Relaxed surfaces of Te5Hf18C12 (P-31m)

Miller indices refer to the conventional cell with roughly a = 5.9 Å, c = 18.8 Å. A slab's termination, or an adsorbate's site, needn't be the most stable one. Unless it was free, the lattice is the bulk crystal's, which may come from another functional.

A (0001) slab (24 C, 36 Hf and 10 Te atoms), relaxed in r2SCAN:
70
Lattice="5.9057 0 0 0 10.229 0 0 0 33.6807" pbc="T T F"
Te 0.104 3.608 7.521
Te 3.698 6.831 7.528
Te 0.107 10.049 7.526
Hf 4.969 1.705 9.655
Hf 1.927 3.432 9.715
Hf 4.908 5.13 9.702
Hf 4.912 8.514 9.703
Hf 1.928 10.209 9.718
Hf 2.009 6.818 9.772
C 0.982 1.705 10.781
C 3.952 3.425 10.768
C 0.99 5.099 10.818
C 0.989 8.543 10.816
C 3.955 10.217 10.769
C 3.903 6.82 10.905
Hf 5.897 0.005 12.18
Hf 2.972 1.706 12.163
Hf 5.895 3.409 12.175
Hf 2.959 5.105 12.195
Hf 5.893 6.82 12.191
Hf 2.96 8.536 12.193
C 2.002 0.009 13.561
C 4.905 1.729 13.552
C 1.959 3.378 13.557
C 4.946 5.117 13.573
C 1.946 6.846 13.587
C 4.904 8.499 13.578
Hf 3.949 0.011 14.639
Hf 0.977 1.699 14.634
Hf 3.935 3.41 14.636
Hf 0.987 5.106 14.64
Hf 0.974 8.541 14.643
Hf 3.931 6.811 14.651
Te 2.95 1.709 16.838
Te 0.003 3.406 16.843
Te 0.002 6.816 16.833
Te 2.951 8.528 16.847
Hf 1.966 0.008 19.041
Hf 4.923 1.704 19.045
Hf 1.976 3.416 19.047
Hf 4.909 5.104 19.041
Hf 1.979 6.802 19.038
Hf 4.927 8.532 19.03
C 0.993 1.736 20.124
C 3.954 3.385 20.129
C 0.95 5.106 20.12
C 3.955 6.845 20.103
C 1.007 8.498 20.094
C 3.913 10.227 20.108
Hf 5.899 0.01 21.486
Hf 2.963 1.706 21.506
Hf 5.887 3.408 21.518
Hf 2.961 5.109 21.501
Hf 5.899 6.807 21.488
Hf 2.966 8.524 21.49
C 4.956 8.524 22.776
C 1.963 0.016 22.863
C 4.907 1.689 22.913
C 1.971 3.41 22.9
C 4.904 5.127 22.911
C 1.964 6.801 22.865
Hf 0.943 8.526 23.909
Hf 1.026 1.682 23.966
Hf 3.889 3.409 24.026
Hf 1.025 5.134 23.963
Hf 3.946 6.829 23.978
Hf 3.951 10.213 23.979
Te 2.849 1.507 26.16
Te 2.846 5.294 26.155
Te 5.16 8.512 26.153

A (2-1-14) slab (60 C, 90 Hf and 25 Te atoms), relaxed in r2SCAN:
175
Lattice="10.229 0 0 0 22.1016 0 0 0 25.7159" pbc="T T F"
Te 0 4.856 7.133
Te 3.41 4.872 7.157
Te 6.819 4.872 7.157
Te 3.213 15.875 7.257
Te 7.016 15.875 7.257
Hf 1.705 2.198 7.612
Hf 5.114 2.186 7.609
Hf 8.524 2.198 7.612
C 3.41 0.845 7.731
C 6.819 0.845 7.731
C 0 0.854 7.728
Hf 1.763 13.235 7.698
Hf 8.466 13.235 7.698
C 0 11.938 7.831
C 3.436 11.932 7.827
C 6.793 11.932 7.827
Hf 5.114 13.353 7.938
C 0 8.589 8.065
C 3.409 8.59 8.059
C 6.82 8.59 8.059
Hf 1.71 10.21 8.149
Hf 5.114 10.226 8.14
Hf 8.519 10.21 8.149
C 0 19.604 8.059
C 3.407 19.596 8.089
C 6.822 19.596 8.089
Hf 5.114 21.236 8.127
Hf 1.702 21.255 8.124
Hf 8.527 21.255 8.124
Hf 1.706 7.161 8.201
Hf 5.114 7.167 8.202
Hf 8.523 7.161 8.201
Hf 5.114 18.147 8.251
Hf 1.708 18.202 8.266
Hf 8.521 18.202 8.266
Hf 0 0.782 10.074
Hf 3.406 0.783 10.074
Hf 6.823 0.783 10.074
Hf 3.447 11.851 10.135
Hf 6.782 11.851 10.135
Te 1.704 3.246 10.184
Te 8.525 3.246 10.184
Te 5.114 3.252 10.182
Hf 0 11.841 10.171
Te 1.728 14.28 10.275
Te 8.501 14.28 10.275
C 1.71 21.398 10.347
C 5.114 21.399 10.347
C 8.519 21.398 10.347
C 1.701 6.997 10.423
C 5.114 6.999 10.427
C 8.528 6.997 10.423
Hf 0 8.703 10.449
C 5.114 10.333 10.384
C 1.719 10.357 10.352
C 8.51 10.357 10.352
Hf 3.411 8.705 10.451
Hf 6.818 8.705 10.451
C 1.742 18.029 10.48
C 8.487 18.029 10.48
C 5.114 18.051 10.461
Hf 3.411 19.741 10.463
Hf 6.818 19.741 10.463
Hf 0 19.759 10.469
Hf 0 5.586 10.662
Hf 3.413 5.588 10.655
Hf 6.816 5.588 10.655
Hf 0 16.645 10.699
Hf 3.444 16.599 10.671
Hf 6.785 16.599 10.671
Hf 5.114 10.236 12.601
Hf 1.688 10.256 12.568
Hf 8.541 10.256 12.568
Hf 1.706 21.285 12.565
Hf 5.114 21.283 12.566
Hf 8.523 21.285 12.565
Hf 1.716 7.111 12.843
Hf 5.114 7.115 12.846
Hf 8.513 7.111 12.843
C 0 8.779 12.824
C 3.384 8.806 12.823
C 6.845 8.806 12.823
C 0 19.832 12.846
C 3.412 19.836 12.847
C 6.817 19.836 12.847
Te 0 1.582 12.858
Te 3.408 1.582 12.858
Te 6.821 1.582 12.858
C 0 5.434 12.87
C 3.412 5.431 12.869
C 6.817 5.431 12.869
Te 3.396 12.633 12.858
Te 6.833 12.633 12.858
C 0 16.487 12.892
C 3.384 16.461 12.893
C 6.845 16.461 12.893
Hf 1.716 18.155 12.873
Hf 5.114 18.151 12.87
Hf 8.513 18.155 12.873
Hf 5.114 3.984 13.15
Hf 1.688 15.01 13.148
Hf 5.114 15.031 13.115
Hf 8.541 15.01 13.148
Hf 1.706 3.982 13.151
Hf 8.523 3.982 13.151
Hf 0 8.621 15.017
Hf 3.444 8.667 15.045
Hf 6.785 8.667 15.045
Hf 0 19.68 15.054
Hf 3.413 19.678 15.061
Hf 6.816 19.678 15.061
Hf 0 5.508 15.247
C 1.742 7.237 15.235
C 8.487 7.237 15.235
Hf 3.411 5.526 15.253
Hf 6.818 5.526 15.253
C 5.114 7.215 15.255
C 5.114 14.934 15.332
Hf 0 16.563 15.267
Hf 3.411 16.562 15.264
Hf 6.818 16.562 15.264
C 1.701 18.269 15.293
C 5.114 18.267 15.289
C 8.528 18.269 15.293
C 1.71 3.868 15.368
C 5.114 3.868 15.368
C 8.519 3.868 15.368
Te 1.728 10.987 15.441
Te 8.501 10.987 15.441
C 1.719 14.909 15.364
C 8.51 14.909 15.364
Hf 0 13.426 15.545
Te 1.704 22.021 15.532
Te 5.114 22.014 15.534
Te 8.525 22.021 15.532
Hf 0 2.383 15.642
Hf 3.406 2.382 15.642
Hf 6.823 2.382 15.642
Hf 3.447 13.415 15.581
Hf 6.782 13.415 15.581
Hf 1.708 7.064 17.45
Hf 8.521 7.064 17.45
Hf 5.114 7.119 17.465
Hf 1.706 18.105 17.515
Hf 5.114 18.099 17.514
Hf 8.523 18.105 17.515
Hf 1.702 4.012 17.592
Hf 5.114 4.031 17.588
Hf 8.527 4.012 17.592
C 3.407 5.671 17.627
C 6.822 5.671 17.627
Hf 5.114 15.041 17.576
Hf 1.71 15.056 17.567
Hf 8.519 15.056 17.567
C 0 5.663 17.657
C 0 16.678 17.65
C 3.409 16.677 17.657
C 6.82 16.677 17.657
Hf 5.114 11.914 17.778
C 0 13.328 17.885
C 3.436 13.334 17.889
C 6.793 13.334 17.889
C 0 2.311 17.988
C 3.41 2.32 17.985
C 6.819 2.32 17.985
Hf 1.763 12.031 18.018
Hf 8.466 12.031 18.018
Hf 1.705 0.967 18.104
Hf 5.114 0.978 18.107
Hf 8.524 0.967 18.104
Te 3.213 9.392 18.459
Te 7.016 9.392 18.459
Te 0 20.411 18.583
Te 3.41 20.395 18.559
Te 6.819 20.395 18.559

A (2-1-13) slab (48 C, 72 Hf and 20 Te atoms), relaxed in r2SCAN:
140
Lattice="10.229 0 0 5.1145 20.6747 0 0 0 25.7883" pbc="T T F"
Te 13.612 15.556 5.748
Hf 12.066 14.129 7.525
Te 6.968 16.645 7.583
Hf 5.096 14.317 7.74
Hf 8.48 14.274 7.916
C 6.812 12.953 8.016
Te 6.818 5.898 8.127
C 3.416 12.895 8.126
C 10.245 12.949 8.089
Te 3.41 5.938 8.188
Te 10.23 5.928 8.171
Hf 8.538 11.295 8.538
Hf 5.116 11.325 8.566
Hf 11.929 11.315 8.595
C 3.415 9.707 8.678
C 6.825 9.703 8.654
C 10.225 9.704 8.667
Hf 1.699 3.411 8.993
Hf 5.114 3.412 8.993
Hf 8.515 3.41 8.989
Hf 5.12 8.315 8.972
Hf 8.523 8.302 8.972
Hf 11.936 8.315 8.974
C 3.405 2.088 9.249
C 6.816 2.078 9.25
C 10.223 2.084 9.249
Hf 8.52 0.448 9.805
Hf 1.699 0.453 9.802
Hf 5.107 0.458 9.807
Te 11.843 15.747 9.838
C 5.12 19.467 9.909
C 8.503 19.49 9.911
C 11.929 19.47 9.938
Hf 6.822 18.09 10.155
Hf 10.202 18.128 10.25
Hf 13.64 18.106 10.243
Hf 3.445 13.24 10.348
Hf 6.856 13.212 10.3
Hf 10.168 13.26 10.369
C 5.127 11.762 10.749
C 8.518 11.751 10.725
C 11.938 11.798 10.749
Hf 3.413 10.135 11.026
Hf 6.826 10.134 11.02
Hf 10.223 10.134 11.016
C 5.114 8.447 11.175
C 8.529 8.439 11.171
C 11.937 8.446 11.174
Te 1.704 4.703 11.45
Te 8.523 4.707 11.446
Te 5.117 4.706 11.451
Hf 3.402 2.261 11.588
Hf 6.815 2.26 11.59
Hf 10.23 2.257 11.586
Hf 3.413 7.06 11.584
Hf 6.82 7.061 11.592
Hf 10.233 7.059 11.586
C 1.699 0.812 12
C 5.11 0.822 12.002
C 8.524 0.818 12
Hf 5.12 19.847 12.269
Hf 8.51 19.858 12.272
Hf 11.929 19.854 12.277
C 6.836 18.132 12.446
C 13.607 18.149 12.447
C 10.23 18.187 12.445
Te 6.916 14.383 12.829
Hf 5.115 16.748 12.831
Hf 11.9 16.739 12.837
Hf 8.56 16.753 12.822
Hf 5.114 11.949 12.957
Hf 11.898 11.944 12.967
Hf 8.558 11.958 12.951
Te 13.542 14.314 12.959
C 6.851 10.549 13.341
C 10.228 10.51 13.343
C 3.393 10.566 13.342
Hf 8.529 8.844 13.512
Hf 11.948 8.839 13.517
Hf 5.109 8.85 13.52
C 3.416 7.21 13.789
C 6.82 7.205 13.788
C 10.233 7.201 13.786
Hf 1.701 0.963 14.204
Hf 5.111 0.964 14.202
Hf 8.523 0.961 14.196
Hf 1.713 5.761 14.2
Hf 5.113 5.765 14.202
Hf 8.528 5.762 14.198
Te 3.41 3.319 14.338
Te 6.82 3.315 14.342
Te 10.227 3.316 14.337
C 5.115 20.25 14.613
C 8.521 20.252 14.614
C 11.929 20.258 14.618
Hf 6.816 18.563 14.762
Hf 10.235 18.563 14.772
Hf 13.632 18.563 14.769
C 5.102 16.935 15.039
C 8.52 16.9 15.039
C 11.94 16.947 15.063
Hf 10.29 15.437 15.419
Hf 6.784 15.457 15.44
Hf 6.818 10.592 15.545
Hf 10.256 10.569 15.539
Hf 13.602 15.486 15.488
Hf 3.407 10.607 15.634
C 5.109 9.231 15.879
C 8.529 9.228 15.85
C 11.955 9.207 15.877
Hf 3.416 7.57 15.986
Hf 6.824 7.574 15.983
Hf 10.237 7.564 15.981
Te 8.615 12.95 15.95
C 1.71 5.935 16.539
C 5.121 5.939 16.54
C 8.528 5.945 16.538
Hf 3.415 4.612 16.795
Hf 6.828 4.613 16.799
Hf 10.229 4.61 16.796
Hf 5.109 20.382 16.817
Hf 8.522 20.382 16.814
Hf 11.935 20.395 16.817
C 6.814 18.99 17.11
C 10.233 18.993 17.121
C 13.633 18.995 17.135
Hf 5.113 17.373 17.222
Hf 8.529 17.382 17.194
Hf 11.92 17.402 17.251
Te 1.704 2.084 17.601
Te 5.114 2.094 17.617
Te 8.526 2.125 17.661
C 10.213 15.748 17.699
C 6.813 15.802 17.663
C 13.646 15.745 17.773
Hf 11.978 14.424 17.872
Hf 5.133 14.381 18.048
Te 3.261 12.052 18.205
Hf 8.392 14.568 18.263
Te 6.846 13.142 20.041

A (2-1-12) slab (48 C, 72 Hf and 20 Te atoms), relaxed in r2SCAN:
140
Lattice="10.229 0 0 0 19.592 0 0 0 28.5348" pbc="T T F"
Hf 1.734 14.913 7.597
Hf 8.495 14.913 7.597
Hf 5.114 15.033 7.81
C 3.439 13.733 8.126
C 6.79 13.733 8.126
C 0 13.777 8.181
Hf 5.114 12.238 8.948
Hf 1.71 12.257 8.962
Hf 8.519 12.257 8.962
Te 0 6.891 9.171
Te 3.41 6.899 9.185
Te 6.819 6.899 9.185
C 0 10.7 9.32
C 3.408 10.691 9.326
C 6.821 10.691 9.326
Te 1.937 16.917 9.472
Te 8.292 16.917 9.472
Hf 1.704 9.371 9.846
Hf 8.524 9.371 9.846
Hf 5.114 9.362 9.854
Hf 5.114 4.641 10.445
Hf 1.707 4.653 10.446
Hf 8.522 4.653 10.446
Hf 3.424 14.449 10.351
Hf 6.805 14.449 10.351
Hf 0 14.526 10.366
C 0 3.37 10.902
C 3.408 3.359 10.899
C 6.821 3.359 10.899
C 1.707 13.109 11.009
C 5.114 13.075 11.045
C 8.522 13.109 11.009
Hf 0 11.543 11.56
Hf 3.411 11.528 11.568
Hf 6.818 11.528 11.568
Hf 1.704 1.824 11.661
Hf 5.114 1.815 11.667
Hf 8.525 1.824 11.661
C 0 0.217 11.988
C 3.397 0.206 12.022
C 6.832 0.206 12.022
C 1.701 9.901 11.997
C 5.114 9.903 12.004
C 8.528 9.901 11.997
Hf 1.695 18.483 12.478
Hf 8.534 18.483 12.478
Hf 0 8.613 12.629
Hf 3.412 8.608 12.628
Hf 6.817 8.608 12.628
Hf 5.114 18.496 12.572
Te 1.705 6.268 12.722
Te 5.114 6.268 12.72
Te 8.524 6.268 12.722
Te 3.359 16.064 12.746
Te 6.87 16.064 12.746
Hf 0 3.877 13.182
Hf 3.41 3.879 13.18
Hf 6.819 3.879 13.18
Hf 1.696 13.65 13.162
Hf 5.114 13.645 13.181
Hf 8.533 13.65 13.162
C 1.703 2.498 13.773
C 5.114 2.497 13.778
C 8.526 2.498 13.773
C 0 12.299 13.803
C 3.393 12.323 13.815
C 6.836 12.323 13.815
Hf 1.716 10.665 14.243
Hf 5.114 10.672 14.25
Hf 8.513 10.665 14.243
Hf 0 0.91 14.285
Hf 3.398 0.916 14.292
Hf 6.831 0.916 14.292
C 1.722 18.85 14.719
C 5.114 18.874 14.732
C 8.507 18.85 14.719
C 0 9.085 14.757
C 3.411 9.083 14.761
C 6.818 9.083 14.761
Hf 1.705 7.702 15.355
Hf 5.114 7.704 15.352
Hf 8.524 7.702 15.355
Hf 0 17.528 15.354
Hf 3.419 17.524 15.372
Hf 6.81 17.524 15.372
Te 0 5.313 15.815
Te 3.409 5.313 15.813
Te 6.82 5.313 15.813
Te 1.755 15.109 15.789
Te 8.474 15.109 15.789
Hf 1.702 2.973 15.907
Hf 5.114 2.969 15.906
Hf 8.527 2.973 15.907
Hf 0 12.677 15.962
Hf 3.419 12.691 16.056
Hf 6.81 12.691 16.056
C 0 1.678 16.531
C 3.414 1.68 16.538
C 6.815 1.68 16.538
C 1.718 11.375 16.513
C 5.114 11.364 16.547
C 8.511 11.375 16.513
Hf 0 9.766 16.867
Hf 3.411 9.758 16.874
Hf 6.818 9.758 16.874
Hf 5.114 0.038 16.975
Hf 1.703 0.054 16.966
Hf 8.526 0.054 16.966
C 0 18.098 17.49
C 3.407 18.064 17.526
C 6.822 18.064 17.526
C 1.706 8.222 17.636
C 5.114 8.211 17.633
C 8.523 8.222 17.636
Hf 0 6.94 18.09
Hf 3.407 6.929 18.089
Hf 6.822 6.929 18.089
Hf 5.114 16.647 18.168
Hf 1.69 16.724 18.183
Hf 8.539 16.724 18.183
Hf 0 2.219 18.681
Hf 3.41 2.211 18.689
Hf 6.819 2.211 18.689
Te 3.177 14.256 19.063
Te 7.052 14.256 19.063
C 1.706 0.89 19.208
C 5.114 0.882 19.215
C 8.523 0.89 19.208
Te 1.705 4.682 19.35
Te 8.524 4.682 19.35
Te 5.114 4.691 19.364
Hf 0 18.936 19.587
Hf 3.404 18.916 19.573
Hf 6.825 18.916 19.573
C 1.676 17.44 20.409
C 5.114 17.397 20.354
C 8.553 17.44 20.409
Hf 0 16.14 20.725
Hf 3.381 16.26 20.937
Hf 6.848 16.26 20.937

A (2-1-11) slab (48 C, 72 Hf and 20 Te atoms), relaxed in r2SCAN with the first 61 atoms held:
140
Lattice="10.229 0 0 5.1145 18.9127 0 0 0 28.3318" pbc="T T F"
Hf 1.702 5.938 11.87
Hf 5.114 5.937 11.875
Hf 8.527 5.938 11.87
Hf 6.819 12.927 11.98
Hf 10.229 12.931 11.981
Hf 13.639 12.927 11.98
Hf 3.413 0.95 12.082
Hf 6.816 0.95 12.082
Hf 10.229 0.951 12.076
C 3.409 4.729 12.677
C 6.82 4.729 12.677
C 10.229 4.729 12.677
C 5.114 11.418 12.738
C 8.524 11.418 12.738
C 11.934 11.418 12.738
Te 6.819 17.53 12.708
Te 13.639 17.53 12.708
Hf 5.114 15.195 13.339
Hf 8.528 15.196 13.333
Hf 11.93 15.196 13.333
Hf 1.705 3.22 13.435
Hf 5.114 3.215 13.434
Hf 8.524 3.22 13.435
Hf 3.412 10.208 13.545
Hf 6.817 10.208 13.545
Hf 10.229 10.209 13.54
C 6.842 13.991 14.128
C 13.616 13.991 14.128
C 3.387 1.694 14.204
C 6.842 1.694 14.204
C 10.229 1.701 14.165
Te 5.114 7.843 14.166
Te 8.524 7.843 14.166
Te 11.934 7.843 14.166
C 10.229 13.985 14.167
Hf 3.412 5.477 14.787
Hf 6.817 5.477 14.787
Hf 10.229 5.476 14.792
Hf 5.114 12.47 14.897
Hf 8.524 12.466 14.897
Hf 11.934 12.466 14.897
Hf 1.701 0.489 14.998
Hf 5.114 0.49 14.993
Hf 8.528 0.489 14.998
C 1.705 4.268 15.594
C 5.114 4.268 15.594
C 8.524 4.268 15.594
Te 8.524 17.069 15.624
Te 11.934 17.069 15.624
C 3.409 10.957 15.655
C 6.82 10.957 15.655
C 10.229 10.957 15.654
Hf 6.816 14.735 16.25
Hf 13.642 14.735 16.25
Hf 10.229 14.734 16.256
Hf 3.41 2.759 16.352
Hf 6.819 2.759 16.352
Hf 10.229 2.754 16.351
Hf 5.114 9.748 16.457
Hf 8.527 9.747 16.462
Hf 11.931 9.747 16.462
Te 11.929 6.573 6.655
Hf 11.966 15.823 7.655
Hf 8.498 15.851 7.68
Hf 5.106 16.004 7.882
C 6.786 14.745 8.324
C 13.665 14.725 8.329
C 10.233 14.765 8.364
Te 6.825 9.036 8.512
Hf 3.315 6.019 8.896
Hf 10.319 6.015 8.898
Hf 6.822 6.291 9.27
Hf 5.113 13.348 9.305
Hf 11.939 13.34 9.323
Hf 8.522 13.37 9.321
Te 8.317 18.048 9.324
Te 12.196 18.032 9.274
C 5.108 5.033 9.729
C 8.525 5.02 9.731
C 1.706 4.972 9.822
C 3.421 11.839 9.909
C 10.218 11.846 9.911
C 6.821 11.944 9.903
Hf 10.229 15.769 10.449
Hf 6.808 15.711 10.451
Hf 13.652 15.699 10.451
Hf 5.171 10.625 10.564
Hf 8.469 10.632 10.56
Hf 3.418 3.624 10.749
Hf 6.817 3.623 10.725
Hf 10.224 3.623 10.747
Te 3.534 8.198 10.697
Te 10.102 8.193 10.7
Hf 11.934 10.634 10.653
C 5.12 2.146 11.342
C 8.503 2.14 11.347
C 5.112 14.41 11.291
C 8.528 14.441 11.259
C 11.935 14.435 11.256
C 1.72 2.134 11.352
C 5.115 1.288 17.043
C 5.117 13.547 16.981
C 8.507 13.549 16.977
C 11.948 13.548 16.98
C 1.705 1.259 17.075
C 8.525 1.259 17.076
Te 3.409 7.476 17.636
Te 10.23 7.489 17.629
Hf 3.408 12.074 17.582
Hf 6.815 12.054 17.593
Hf 10.235 12.079 17.583
Hf 1.705 5.049 17.677
Hf 5.121 5.06 17.677
Hf 8.518 5.054 17.68
Te 6.822 7.483 17.831
Hf 3.423 -0.001 17.883
Hf 6.808 0 17.882
Hf 5.116 18.845 17.889
C 6.822 3.844 18.427
C 10.229 3.847 18.423
C 3.409 3.852 18.423
C 5.14 10.695 18.513
C 8.498 10.703 18.507
C 11.937 10.705 18.591
Hf 1.711 2.353 19.008
Hf 5.115 2.372 19.024
Hf 8.519 2.352 19.008
Te 7.062 16.583 19.047
Te 13.412 16.581 19.034
Hf 3.505 9.681 19.413
Hf 10.134 9.686 19.41
Hf 6.821 9.71 19.64
C 10.23 0.942 19.973
C 3.442 0.984 20.007
C 6.788 0.98 20.006
Hf 10.229 18.628 20.459
Hf 6.854 18.791 20.672
Hf 13.606 18.786 20.668
Te 4.842 9.118 21.711
Te 8.802 9.133 21.714
